Relaxed point defects in MoW6Si14N28 (R3)

Each is one defect in a periodic cell, named by the atoms that it adds and removes. Nearby atoms may have rearranged, and its site needn't be the most stable one. Unless it was free, the lattice is the bulk crystal's, which may come from another functional.

N in place of one Mo atom (Mo2N85Si42W18, charge -3), loosely relaxed in r2SCAN+rVV10:
147
Lattice="0 -4.4196 9.9396 -11.4823 -6.6293 0 0 -13.2587 0" pbc="T T T"
W -10.944 -18.298 0.005
W -8.757 -16.409 0.003
N -0.523 -8.24 0.567
N -7.624 -13.26 1.25
N -10.396 -12.369 1.233
N -5.455 -11.358 1.243
N -8.204 -10.442 1.242
N -10.926 -9.496 1.246
N -3.223 -9.468 1.234
N -5.987 -8.53 1.243
N -8.75 -7.584 1.247
N -3.838 -6.614 1.238
N -6.56 -5.692 1.247
N -1.659 -4.726 1.238
N -4.383 -3.794 1.25
N -11.477 -19.921 1.254
N -9.29 -18.003 1.254
N -7.08 -16.103 1.255
N -9.703 -15.143 1.264
N -4.915 -14.201 1.253
N -2.733 -12.344 1.253
N -0.577 -10.555 1.267
N -2.174 -1.906 1.25
N -1.235 -7.41 1.396
Si -9.821 -15.171 2.933
Si -0.532 -10.442 2.936
Si -11.48 -19.899 2.982
Si -9.296 -17.998 2.969
Si -4.375 -17.047 2.976
Si -7.103 -16.099 2.98
Si -2.18 -15.159 2.98
Si -4.91 -14.21 2.98
Si -7.645 -13.276 2.977
Si -10.386 -12.335 2.95
Si -2.714 -12.321 2.98
Si -5.454 -11.368 2.968
Si -8.198 -10.432 2.968
Si -10.931 -9.487 2.974
Si -3.258 -9.476 2.953
Si -6.005 -8.53 2.968
Si -8.748 -7.585 2.973
Si -3.83 -6.627 2.97
Si -6.566 -5.685 2.973
Si -1.643 -4.736 2.971
Si -1.101 -7.566 3.135
N -9.835 -19.585 3.473
N -7.649 -17.683 3.476
N -10.381 -16.739 3.472
N -5.456 -15.785 3.486
N -0.539 -14.859 3.476
N -8.176 -14.84 3.52
N -10.921 -13.906 3.493
N -3.273 -13.9 3.481
N -6.001 -12.942 3.477
N -8.746 -12.009 3.464
N -1.089 -12.024 3.518
N -11.479 -11.069 3.461
N -3.816 -11.051 3.459
N -6.556 -10.108 3.464
N -9.289 -9.17 3.468
N -1.625 -9.168 3.488
N -4.361 -8.214 3.463
N -7.102 -7.271 3.466
N -2.212 -6.288 3.542
N -4.926 -5.368 3.471
N -2.735 -3.476 3.473
N -2.229 -10.69 6.308
N -8.194 -19.257 6.43
N -10.931 -18.317 6.431
N -1.09 -16.43 6.433
N -1.635 -13.583 6.433
N -4.936 -9.781 6.448
N -2.74 -7.884 6.447
N -5.467 -6.94 6.444
N -10.391 -21.151 6.478
N -6.007 -17.359 6.456
N -8.748 -16.423 6.466
N -3.818 -15.469 6.468
N -6.556 -14.524 6.467
N -9.292 -13.582 6.464
N -4.365 -12.632 6.464
N -7.106 -11.687 6.463
N -9.839 -10.738 6.462
N 0 -8.852 6.464
N -7.66 -8.84 6.461
N -0.541 -6.012 6.454
N -3.277 -5.054 6.455
Si -4.916 -18.625 6.946
Si -7.654 -17.693 6.949
Si -1.115 -11.973 6.893
Si -3.818 -11.038 6.923
Si -1.655 -9.169 6.925
Si -4.381 -8.204 6.938
Si -7.116 -7.254 6.949
Si -2.184 -6.315 6.949
Si -9.85 -19.573 7.02
Si -10.394 -16.761 6.96
Si -2.716 -16.733 6.952
Si -5.456 -15.785 6.955
Si -8.2 -14.849 6.952
Si -0.546 -14.833 7.021
Si -10.934 -13.906 6.953
Si -3.251 -13.889 6.964
Si -6.003 -12.945 6.955
Si -8.75 -11.999 6.957
Si -6.57 -10.1 6.953
Si -9.306 -9.147 6.973
Si -0.002 -4.42 6.953
N -1.287 -11.772 8.519
N -9.297 -22.418 8.69
N -7.089 -20.521 8.677
N -9.758 -19.555 8.697
N -4.916 -18.619 8.677
N -7.627 -17.683 8.681
N -10.386 -16.794 8.689
N -2.73 -16.759 8.683
N -5.455 -15.778 8.684
N -8.204 -14.86 8.683
N -0.58 -14.92 8.697
N -10.925 -13.912 8.682
N -3.218 -13.899 8.692
N -5.989 -12.95 8.683
N -8.751 -12 8.685
N -11.476 -11.074 8.682
N -3.85 -11.031 8.669
N -6.566 -10.11 8.682
N -1.661 -9.132 8.67
N -4.387 -8.21 8.669
N -2.173 -6.321 8.678
W -6.542 -18.945 9.935
W -9.27 -18.065 9.932
W -1.63 -18.015 9.936
W -4.365 -17.049 9.935
W -7.101 -16.105 9.933
W -9.846 -15.196 9.932
W -2.12 -15.188 9.935
W -4.878 -14.203 9.933
Mo -7.646 -13.27 9.933
W -10.384 -12.326 9.935
W -2.679 -12.263 9.914
W -5.469 -11.369 9.93
W -0.6 -10.462 9.912
W -8.206 -10.418 9.937
W -3.301 -9.454 9.923
W -6.019 -8.526 9.932
W -1.087 -7.581 9.931
Mo -3.824 -6.632 9.932

N in place of one Mo atom (Mo2N85Si42W18, charge -5), loosely relaxed in r2SCAN+rVV10:
147
Lattice="0 -4.4196 9.9396 -11.4823 -6.6293 0 0 -13.2587 0" pbc="T T T"
W -9.337 -13.604 0.001
W -4.888 -9.789 0.002
W -5.438 -6.956 0.013
W -0.521 -5.97 0.024
W -3.285 -5.046 0.011
W -6.022 -4.108 0.001
W -2.59 -7.879 0.093
N -0.937 -9.259 0.302
N -9.298 -18.005 1.247
N -4.927 -14.202 1.248
N 0 -13.27 1.231
N -2.744 -12.351 1.225
N -5.461 -11.367 1.246
N -8.184 -10.427 1.248
N -0.607 -10.314 1.182
N -10.929 -9.468 1.25
N -8.75 -7.577 1.248
N -2.181 -1.891 1.245
N -7.111 -16.099 1.252
N -9.811 -15.145 1.26
N -7.648 -13.264 1.255
N -10.36 -12.285 1.266
N -3.291 -9.503 1.276
N -5.987 -8.53 1.256
N -3.811 -6.622 1.286
N -6.553 -5.69 1.257
N -1.663 -4.673 1.27
N -4.388 -3.79 1.26
N -1.138 -7.261 1.411
Si -11.478 -19.869 2.947
Si -9.851 -15.129 2.914
Si -2.725 -12.296 2.947
Si -0.555 -10.346 2.934
Si -9.311 -17.977 2.955
Si -4.381 -17.032 2.983
Si -7.123 -16.081 2.973
Si -2.186 -15.142 2.971
Si -4.917 -14.195 2.974
Si -7.654 -13.264 2.977
Si -10.383 -12.309 2.98
Si -5.454 -11.36 2.972
Si -8.193 -10.417 2.97
Si -10.938 -9.466 2.973
Si -3.269 -9.455 2.978
Si -6.003 -8.514 2.978
Si -8.751 -7.57 2.97
Si -1.079 -7.505 3.028
Si -3.814 -6.608 3.019
Si -6.57 -5.668 2.979
Si -1.653 -4.728 2.997
N -1.081 -11.961 3.408
N -9.842 -19.568 3.463
N -7.662 -17.667 3.475
N -10.399 -16.721 3.461
N -5.47 -15.768 3.482
N -8.187 -14.824 3.52
N -0.545 -14.823 3.467
N -10.903 -13.86 3.549
N -3.274 -13.874 3.469
N -6.004 -12.932 3.481
N -8.731 -11.983 3.484
N -3.819 -11.048 3.479
N -6.55 -10.095 3.474
N -9.289 -9.154 3.468
N -1.646 -9.108 3.499
N -4.375 -8.195 3.499
N -7.108 -7.256 3.471
N -4.937 -5.347 3.49
N 0 -4.407 3.479
N -2.748 -3.445 3.489
N -2.225 -6.255 3.622
N -1.111 -16.478 6.316
N -10.366 -21.167 6.413
N -8.189 -19.267 6.425
N -9.837 -10.751 6.446
N -2.189 -10.742 6.432
N -2.742 -7.913 6.445
N -0.549 -6.03 6.437
N -3.294 -5.08 6.431
N -10.932 -18.318 6.464
N -6.008 -17.367 6.452
N -8.742 -16.424 6.459
N -3.818 -15.469 6.456
N -6.551 -14.525 6.464
N -9.289 -13.587 6.466
N -1.624 -13.584 6.459
N -4.359 -12.636 6.475
N -7.1 -11.694 6.469
N -4.913 -9.808 6.476
N -7.64 -8.856 6.459
N -0.001 -8.855 6.462
N -5.468 -6.962 6.453
Si -4.924 -18.64 6.945
Si -2.72 -16.756 6.899
Si -0.529 -14.881 6.929
Si -10.936 -13.91 6.948
Si -9.298 -9.158 6.949
Si -2.191 -6.336 6.926
Si -0.012 -4.433 6.92
Si -9.855 -19.591 7.027
Si -7.659 -17.701 6.954
Si -10.39 -16.756 6.969
Si -5.454 -15.791 6.95
Si -8.196 -14.852 6.954
Si -3.244 -13.894 6.985
Si -5.995 -12.95 6.964
Si -8.748 -12.006 6.958
Si -1.073 -12.013 7.047
Si -3.799 -11.062 6.989
Si -6.554 -10.113 6.967
Si -1.644 -9.182 6.957
Si -4.374 -8.222 6.955
Si -7.118 -7.264 6.959
N -0.543 -15.158 8.543
N -2.753 -16.796 8.63
N -11.467 -11.12 8.649
N -9.269 -22.429 8.666
N -7.107 -20.526 8.683
N -9.809 -19.58 8.685
N -4.935 -18.633 8.672
N -7.653 -17.688 8.678
N -10.376 -16.719 8.683
N -5.462 -15.78 8.675
N -8.186 -14.85 8.681
N -10.926 -13.9 8.676
N -3.233 -13.869 8.698
N -5.978 -12.945 8.69
N -8.741 -11.998 8.682
N -1.152 -11.858 8.701
N -3.801 -11.06 8.721
N -6.544 -10.12 8.692
N -1.657 -9.132 8.681
N -4.385 -8.224 8.683
N -2.185 -6.332 8.659
W -10.922 -22.751 9.874
W -8.803 -20.832 9.929
W -6.567 -18.945 9.934
W -1.638 -18.024 9.909
W -4.38 -17.06 9.918
W -7.104 -16.115 9.933
W -9.829 -15.159 9.937
W -2.139 -15.238 9.878
Mo -7.637 -13.262 9.936
W -10.382 -12.327 9.928
W -8.193 -10.42 9.937
W -1.094 -7.575 9.931
Mo -3.832 -6.637 9.93

N in place of one Mo atom (Mo2N85Si42W18, charge -2, atomic moments summing to 0.8 μB), loosely relaxed in r2SCAN+rVV10:
147
Lattice="0 -4.4196 9.9396 -11.4823 -6.6293 0 0 -13.2587 0" pbc="T T T"
W -8.767 -16.418 -0.001
N -0.708 -9.433 0
N -0.545 -10.441 1.133
N -9.782 -15.153 1.242
N -10.391 -12.332 1.245
N -5.474 -11.363 1.25
N -8.204 -10.433 1.25
N -3.253 -9.472 1.24
N -8.75 -7.584 1.25
N -3.827 -6.626 1.248
N -11.478 -19.929 1.254
N -9.271 -18.011 1.253
N -7.097 -16.104 1.255
N -4.931 -14.21 1.259
N -7.648 -13.264 1.253
N -2.769 -12.366 1.255
N -10.93 -9.484 1.253
N -5.994 -8.533 1.25
N -1.178 -7.449 1.279
N -6.551 -5.696 1.253
N -1.658 -4.714 1.256
N -4.383 -3.797 1.258
N -2.18 -1.905 1.256
Si -9.83 -15.137 2.914
Si -0.53 -10.359 2.912
Si -1.092 -7.54 2.949
Si -11.473 -19.883 2.977
Si -9.291 -17.988 2.975
Si -4.375 -17.042 2.987
Si -7.11 -16.089 2.983
Si -2.184 -15.15 2.986
Si -4.918 -14.203 2.989
Si -7.654 -13.265 2.982
Si -10.39 -12.319 2.967
Si -2.732 -12.304 2.981
Si -5.466 -11.362 2.979
Si -8.201 -10.422 2.977
Si -10.935 -9.472 2.982
Si -3.268 -9.461 2.966
Si -6.007 -8.522 2.978
Si -8.746 -7.577 2.978
Si -3.816 -6.62 2.984
Si -6.561 -5.679 2.981
Si -1.646 -4.732 2.987
N -10.388 -16.723 3.44
N -1.078 -11.954 3.396
N -1.631 -9.136 3.447
N -9.837 -19.572 3.476
N -7.65 -17.675 3.478
N -5.462 -15.779 3.489
N -8.187 -14.831 3.512
N -0.545 -14.831 3.486
N -10.931 -13.885 3.478
N -3.272 -13.883 3.489
N -6.007 -12.936 3.484
N -8.746 -11.995 3.477
N -3.822 -11.041 3.468
N -6.559 -10.099 3.475
N -9.292 -9.156 3.477
N -4.366 -8.205 3.471
N -7.104 -7.263 3.473
N -2.2 -6.288 3.533
N -4.922 -5.363 3.48
N 0 -4.417 3.478
N -2.737 -3.461 3.492
N -8.188 -19.253 6.429
N -2.2 -10.71 6.405
N -2.738 -7.883 6.449
N -10.387 -21.143 6.5
N -10.932 -18.307 6.462
N -6.007 -17.357 6.456
N -8.747 -16.417 6.462
N -1.078 -16.373 6.54
N -3.821 -15.46 6.469
N -6.557 -14.518 6.463
N -9.292 -13.575 6.462
N -1.63 -13.556 6.488
N -4.366 -12.624 6.467
N -7.104 -11.681 6.464
N -9.837 -10.732 6.462
N -4.922 -9.784 6.46
N -7.651 -8.838 6.46
N 0 -8.839 6.462
N -5.463 -6.941 6.451
N -0.544 -5.991 6.453
N -3.274 -5.043 6.452
Si -4.919 -18.623 6.945
Si -10.935 -13.893 6.946
Si -1.646 -9.152 6.944
Si -4.375 -8.203 6.948
Si -2.185 -6.312 6.943
Si -9.83 -19.556 7.023
Si -7.654 -17.685 6.952
Si -10.39 -16.739 6.964
Si -2.733 -16.725 6.952
Si -5.466 -15.782 6.952
Si -8.201 -14.842 6.951
Si -0.53 -14.779 7.025
Si -3.268 -13.88 6.969
Si -6.007 -12.942 6.954
Si -8.746 -11.998 6.955
Si -1.092 -11.96 6.987
Si -11.473 -11.045 6.957
Si -3.816 -11.04 6.951
Si -6.56 -10.099 6.955
Si -9.291 -9.149 6.963
Si -7.11 -7.251 6.954
N -9.271 -22.43 8.685
N -7.097 -20.525 8.683
N -9.781 -19.574 8.696
N -4.932 -18.63 8.677
N -7.648 -17.685 8.683
N -10.391 -16.754 8.69
N -2.768 -16.785 8.68
N -5.473 -15.783 8.684
N -8.203 -14.854 8.683
N -10.93 -13.903 8.68
N -3.251 -13.891 8.696
N -5.993 -12.952 8.685
N -8.75 -12.002 8.685
N -1.178 -11.87 8.658
N -11.478 -11.089 8.682
N -3.827 -11.046 8.689
N -6.551 -10.115 8.685
N -1.659 -9.135 8.678
N -4.384 -8.217 8.679
N -2.181 -6.325 8.677
N -0.545 -14.862 8.804
W -10.883 -22.803 9.938
W -6.561 -18.948 9.938
W -9.305 -18.053 9.937
W -1.647 -18.028 9.936
W -4.404 -17.07 9.937
W -7.118 -16.109 9.936
W -2.229 -15.263 9.938
W -9.841 -15.179 9.935
W -4.905 -14.207 9.937
Mo -7.647 -13.268 9.936
W -10.385 -12.336 9.936
W -2.67 -12.276 9.938
W -5.458 -11.378 9.938
W -8.187 -10.426 9.938
W -0.566 -10.426 9.937
W -3.293 -9.462 9.937
W -6.017 -8.531 9.939
W -1.091 -7.584 9.935
Mo -3.832 -6.64 9.937

N in place of one Mo atom (Mo2N85Si42W18, charge -4, atomic moments summing to 0.8 μB), loosely relaxed in r2SCAN+rVV10:
147
Lattice="0 -4.4196 9.9396 -11.4823 -6.6293 0 0 -13.2587 0" pbc="T T T"
W -9.333 -13.613 0.002
W -2.658 -7.85 0.024
W -5.453 -6.951 0.005
W -0.545 -5.98 0.015
W -3.292 -5.035 0.004
N -0.731 -9.286 0.42
N -9.29 -18.007 1.245
N -0.002 -13.277 1.24
N -2.738 -12.341 1.231
N -5.457 -11.36 1.245
N -8.19 -10.428 1.249
N -0.573 -10.416 1.233
N -10.931 -9.471 1.249
N -8.751 -7.579 1.247
N -2.181 -1.893 1.249
N -7.104 -16.098 1.252
N -9.795 -15.15 1.264
N -4.925 -14.197 1.25
N -7.649 -13.261 1.253
N -10.375 -12.298 1.259
N -3.262 -9.475 1.25
N -5.99 -8.527 1.251
N -1.187 -7.347 1.341
N -3.832 -6.611 1.266
N -6.557 -5.687 1.251
N -1.663 -4.686 1.267
N -4.386 -3.785 1.258
Si -9.841 -15.136 2.917
Si -11.476 -19.882 2.96
Si -9.299 -17.985 2.956
Si -4.38 -17.032 2.983
Si -7.118 -16.081 2.974
Si -2.186 -15.144 2.976
Si -4.918 -14.196 2.976
Si -7.654 -13.263 2.976
Si -10.385 -12.311 2.972
Si -2.725 -12.301 2.955
Si -5.457 -11.358 2.971
Si -8.196 -10.419 2.972
Si -0.538 -10.38 2.989
Si -10.935 -9.469 2.973
Si -3.265 -9.456 2.961
Si -6.004 -8.516 2.975
Si -8.749 -7.573 2.97
Si -1.089 -7.526 2.99
Si -3.818 -6.609 2.996
Si -6.567 -5.67 2.975
Si -1.651 -4.721 2.993
N -1.083 -11.979 3.44
N -9.84 -19.571 3.467
N -7.656 -17.669 3.472
N -10.384 -16.726 3.474
N -5.468 -15.769 3.483
N -8.186 -14.825 3.521
N -0.545 -14.832 3.473
N -10.923 -13.871 3.507
N -3.276 -13.876 3.471
N -6.005 -12.93 3.479
N -8.738 -11.988 3.483
N -3.816 -11.041 3.467
N -6.552 -10.095 3.473
N -9.29 -9.155 3.47
N -1.636 -9.125 3.481
N -4.368 -8.198 3.48
N -7.106 -7.258 3.468
N -4.931 -5.351 3.484
N 0 -4.411 3.478
N -2.746 -3.448 3.49
N -2.211 -6.269 3.568
N -10.376 -21.166 6.435
N -8.193 -19.263 6.426
N -1.103 -16.463 6.354
N -9.837 -10.748 6.447
N -2.19 -10.737 6.435
N -2.742 -7.904 6.444
N -0.548 -6.028 6.436
N -3.289 -5.069 6.441
N -10.937 -18.318 6.472
N -6.011 -17.363 6.455
N -8.747 -16.425 6.461
N -3.818 -15.468 6.464
N -6.554 -14.524 6.463
N -9.291 -13.585 6.463
N -1.63 -13.579 6.453
N -4.363 -12.633 6.472
N -7.102 -11.69 6.466
N -4.919 -9.798 6.466
N -0.001 -8.854 6.461
N -7.645 -8.849 6.456
N -5.468 -6.953 6.45
Si -4.924 -18.633 6.945
Si -2.718 -16.748 6.918
Si -10.936 -13.91 6.949
Si -4.376 -8.214 6.949
Si -2.189 -6.33 6.931
Si -0.009 -4.435 6.919
Si -9.854 -19.588 7.03
Si -7.661 -17.699 6.956
Si -10.391 -16.755 6.973
Si -5.458 -15.788 6.952
Si -8.199 -14.852 6.952
Si -0.537 -14.863 6.955
Si -3.248 -13.89 6.972
Si -6.001 -12.948 6.959
Si -8.748 -12.004 6.954
Si -1.082 -12.01 7.038
Si -3.807 -11.053 6.967
Si -6.559 -10.106 6.961
Si -9.298 -9.157 6.951
Si -1.645 -9.173 6.954
Si -7.118 -7.258 6.956
N -0.577 -15.082 8.589
N -11.476 -11.104 8.649
N -9.272 -22.425 8.67
N -7.103 -20.522 8.681
N -9.804 -19.58 8.688
N -4.932 -18.624 8.673
N -7.653 -17.685 8.682
N -2.747 -16.777 8.653
N -10.382 -16.729 8.689
N -5.46 -15.778 8.68
N -8.192 -14.851 8.68
N -10.929 -13.901 8.678
N -3.226 -13.868 8.696
N -5.986 -12.945 8.686
N -8.746 -12 8.679
N -1.164 -11.901 8.704
N -3.82 -11.044 8.702
N -6.552 -10.112 8.687
N -1.658 -9.13 8.678
N -4.385 -8.214 8.677
N -2.183 -6.326 8.663
W -10.917 -22.764 9.894
W -8.79 -20.827 9.931
W -6.563 -18.943 9.935
W -1.639 -18.022 9.916
W -4.379 -17.057 9.925
W -7.107 -16.108 9.934
W -9.83 -15.164 9.936
W -2.143 -15.215 9.9
W -4.891 -14.199 9.937
Mo -7.642 -13.266 9.934
W -10.385 -12.323 9.929
W -8.199 -10.423 9.934
W -6.016 -8.522 9.938
W -1.095 -7.57 9.933
Mo -3.831 -6.629 9.931

Si in place of one N atom (Mo3N83Si43W18, charge +1), loosely relaxed in r2SCAN+rVV10:
147
Lattice="0 -4.4196 9.9396 -11.4823 -6.6293 0 0 -13.2587 0" pbc="T T T"
W -8.735 -16.416 0.006
W -6.559 -14.525 0.005
W -9.299 -13.589 0.017
W -7.119 -11.687 0.004
W -9.846 -10.76 0.009
W -4.924 -9.786 0.002
Mo -7.646 -8.845 0.005
Mo -0.011 -8.84 0.003
W -10.357 -7.94 0.008
W -2.738 -7.895 0.007
W -5.465 -6.957 0.01
W -8.192 -6.003 0.008
W -0.559 -6.014 0.012
W -3.286 -5.063 0.02
W -6.009 -4.117 0.01
W -1.1 -3.177 0.007
Mo -3.833 -2.23 0.002
N -0.006 -13.268 1.229
N -2.757 -12.293 1.248
N -9.261 -17.998 1.26
N -7.1 -16.103 1.26
N -9.838 -15.163 1.261
N -4.927 -14.203 1.252
N -7.658 -13.264 1.263
N -10.42 -12.305 1.293
N -5.479 -11.366 1.253
N -8.212 -10.436 1.258
N -0.589 -10.412 1.254
N -10.966 -9.553 1.295
N -3.285 -9.475 1.257
N -6.004 -8.53 1.261
N -8.722 -7.565 1.265
N -1.107 -7.576 1.264
N -3.829 -6.64 1.27
N -6.558 -5.694 1.264
N -1.611 -4.74 1.293
N -4.379 -3.806 1.268
N -2.183 -1.938 1.256
Si -9.293 -18.003 2.986
Si -4.39 -17.053 2.999
Si -7.108 -16.11 2.996
Si -9.84 -15.18 2.992
Si -2.196 -15.154 2.975
Si -4.921 -14.211 2.984
Si -7.644 -13.276 2.995
Si -0.003 -13.251 2.957
Si -10.351 -12.374 2.997
Si -2.74 -12.314 2.975
Si -5.469 -11.371 2.988
Si -8.194 -10.423 2.984
Si -0.556 -10.426 2.98
Si -3.286 -9.482 2.992
Si -10.918 -9.419 2.987
Si -6.017 -8.531 2.995
Si -8.739 -7.57 2.988
Si -1.104 -7.599 2.991
Si -3.844 -6.646 3.002
Si -6.564 -5.69 3
Si -1.709 -4.756 2.998
N -9.847 -19.58 3.478
N -7.654 -17.685 3.495
N -10.396 -16.746 3.481
N -5.47 -15.786 3.49
N -8.205 -14.846 3.49
N -0.552 -14.839 3.49
N -10.942 -13.91 3.504
N -3.281 -13.896 3.474
N -6.013 -12.949 3.486
N -8.747 -12.004 3.504
N -1.1 -12.004 3.472
N -3.833 -11.057 3.486
N -6.565 -10.11 3.485
N -9.292 -9.162 3.499
N -1.648 -9.164 3.494
N -4.378 -8.221 3.494
N -7.104 -7.268 3.499
N -2.193 -6.328 3.509
N -4.922 -5.374 3.498
N -2.74 -3.476 3.51
N -0.004 -4.434 3.769
Si -0.015 -4.438 5.673
N -1.066 -16.468 6.378
N -9.92 -10.758 6.414
N -0.536 -5.97 6.375
N -10.393 -21.159 6.455
N -8.204 -19.269 6.468
N -10.943 -18.32 6.47
N -6.021 -17.371 6.467
N -8.758 -16.428 6.47
N -3.826 -15.481 6.458
N -6.568 -14.529 6.466
N -9.302 -13.586 6.458
N -1.644 -13.592 6.457
N -4.381 -12.635 6.465
N -7.126 -11.688 6.463
N -2.193 -10.744 6.467
N -4.928 -9.798 6.467
N -7.668 -8.857 6.463
N -0.008 -8.845 6.471
N -2.734 -7.903 6.463
N -5.471 -6.961 6.468
N -3.286 -5.065 6.451
Si -2.747 -16.756 6.948
Si -2.203 -6.319 6.949
Si -9.844 -19.574 6.959
Si -4.935 -18.639 6.955
Si -7.661 -17.689 6.958
Si -10.397 -16.742 6.963
Si -5.472 -15.792 6.953
Si -8.202 -14.855 6.958
Si -0.54 -14.842 6.95
Si -10.928 -13.902 6.957
Si -3.287 -13.898 6.952
Si -6.021 -12.95 6.955
Si -8.757 -12.024 6.962
Si -1.101 -12.008 6.955
Si -3.833 -11.059 6.957
Si -6.567 -10.113 6.959
Si -1.648 -9.168 6.961
Si -9.31 -9.149 6.961
Si -4.378 -8.222 6.959
Si -7.113 -7.275 6.957
Si -11.464 -11.049 8.317
N -9.269 -22.409 8.684
N -7.098 -20.527 8.694
N -9.833 -19.576 8.695
N -4.931 -18.627 8.689
N -7.666 -17.688 8.697
N -10.398 -16.753 8.702
N -2.759 -16.724 8.672
N -5.483 -15.783 8.689
N -8.214 -14.856 8.693
N -0.572 -14.83 8.675
N -10.942 -13.932 8.688
N -3.286 -13.889 8.687
N -6.004 -12.945 8.69
N -8.732 -11.994 8.686
N -1.109 -11.991 8.692
N -3.829 -11.052 8.697
N -6.557 -10.114 8.695
N -1.65 -9.17 8.701
N -4.378 -8.238 8.696
N -2.188 -6.354 8.676
W -10.923 -22.684 9.939
W -1.688 -18.017 9.927
W -4.391 -17.045 9.936
W -2.199 -15.154 9.936

Si in place of one N atom (Mo3N83Si43W18, charge +3), loosely relaxed in r2SCAN+rVV10:
147
Lattice="0 -4.4196 9.9396 -11.4823 -6.6293 0 0 -13.2587 0" pbc="T T T"
W -10.987 -18.294 0.009
W -8.749 -16.422 0.006
Mo -3.821 -15.463 0.003
W -6.56 -14.523 0.002
W -9.297 -13.586 0.015
W -1.647 -13.53 0.004
W -7.111 -11.684 0.006
W -9.834 -10.764 0.02
W -4.914 -9.786 0.002
Mo -7.63 -8.849 0.018
W -10.345 -7.942 0.016
W -2.73 -7.883 0.006
W -5.46 -6.947 0.013
W -8.195 -6.01 0.021
W -0.552 -6.003 0.011
W -3.283 -5.047 0.019
W -6.013 -4.108 0.008
W -1.078 -3.162 0.016
N -4.924 -14.194 1.246
N -5.467 -11.365 1.25
N -3.269 -9.474 1.25
N -11.477 -19.898 1.25
N -9.321 -17.998 1.256
N -7.108 -16.101 1.256
N -9.839 -15.161 1.259
N -7.656 -13.262 1.263
N -10.415 -12.305 1.296
N -2.746 -12.316 1.255
N -8.201 -10.438 1.267
N -0.552 -10.418 1.26
N -10.959 -9.547 1.304
N -5.988 -8.526 1.265
N -8.713 -7.559 1.281
N -1.1 -7.57 1.258
N -3.819 -6.628 1.269
N -6.561 -5.685 1.263
N -1.605 -4.724 1.286
N -4.376 -3.788 1.26
N -2.164 -1.877 1.253
Si -11.477 -19.875 2.989
Si -9.294 -17.999 2.996
Si -4.392 -17.041 2.995
Si -7.11 -16.103 2.995
Si -9.836 -15.173 2.997
Si -2.191 -15.14 2.982
Si -4.921 -14.205 2.986
Si -7.639 -13.271 3
Si -10.339 -12.374 3
Si -2.737 -12.311 3.001
Si -5.463 -11.366 2.989
Si -8.182 -10.42 2.993
Si -0.549 -10.42 3.005
Si -3.279 -9.475 2.988
Si -10.908 -9.403 2.996
Si -6.005 -8.526 3.002
Si -8.728 -7.565 3.014
Si -1.097 -7.591 2.986
Si -3.839 -6.637 3.005
Si -6.56 -5.683 3.005
Si -1.715 -4.746 2.987
N -9.84 -19.577 3.494
N -7.657 -17.68 3.486
N -10.392 -16.74 3.49
N -5.472 -15.778 3.484
N -8.204 -14.84 3.491
N -0.546 -14.833 3.502
N -10.94 -13.902 3.513
N -3.28 -13.89 3.48
N -6.009 -12.942 3.485
N -8.743 -11.997 3.517
N -1.096 -11.998 3.481
N -3.825 -11.05 3.481
N -6.555 -10.105 3.49
N -9.284 -9.161 3.515
N -1.64 -9.157 3.487
N -4.365 -8.213 3.494
N -7.093 -7.263 3.507
N -2.181 -6.317 3.511
N -4.918 -5.364 3.493
N -2.737 -3.464 3.497
N 0.001 -4.423 3.767
Si -0.061 -4.354 5.613
N -1.108 -16.401 6.295
N -10.4 -21.143 6.449
N -3.288 -5.043 6.447
N -8.208 -19.257 6.463
N -10.946 -18.3 6.465
N -6.024 -17.355 6.464
N -8.757 -16.415 6.468
N -3.836 -15.454 6.453
N -6.566 -14.513 6.466
N -9.295 -13.575 6.465
N -1.653 -13.559 6.453
N -4.383 -12.611 6.468
N -7.128 -11.67 6.463
N -2.194 -10.714 6.473
N -4.931 -9.776 6.474
N -7.688 -8.852 6.476
N -0.008 -8.818 6.468
N -2.723 -7.863 6.479
N -5.477 -6.946 6.466
N -10.02 -10.76 6.574
N -0.495 -5.832 6.567
Si -9.847 -19.553 6.949
Si -4.943 -18.622 6.947
Si -2.753 -16.72 6.914
Si -0.559 -14.817 6.914
Si -3.292 -13.874 6.948
Si -7.661 -17.679 6.954
Si -10.393 -16.729 6.958
Si -5.475 -15.777 6.95
Si -8.191 -14.852 6.962
Si -10.9 -13.913 6.984
Si -6.017 -12.938 6.957
Si -8.729 -12.034 6.985
Si -1.104 -11.982 6.953
Si -3.834 -11.036 6.96
Si -6.567 -10.096 6.965
Si -9.318 -9.108 6.989
Si -1.647 -9.144 6.968
Si -4.381 -8.2 6.96
Si -7.119 -7.26 6.953
Si -2.231 -6.287 6.989
Si -11.301 -11.261 8.103
N -9.325 -22.431 8.704
N -7.107 -20.526 8.694
N -9.832 -19.575 8.691
N -4.925 -18.62 8.685
N -7.662 -17.684 8.697
N -10.394 -16.744 8.701
N -2.726 -16.721 8.653
N -5.476 -15.777 8.69
N -8.206 -14.853 8.699
N -0.567 -14.855 8.653
N -10.925 -13.944 8.705
N -3.275 -13.885 8.688
N -5.996 -12.938 8.696
N -8.704 -12.002 8.704
N -1.106 -11.98 8.692
N -3.825 -11.039 8.703
N -6.566 -10.108 8.703
N -1.641 -9.145 8.708
N -4.372 -8.217 8.7
N -2.151 -6.292 8.702
W -4.376 -17.042 9.928
W -2.186 -15.158 9.927
Mo -0.004 -13.259 9.932
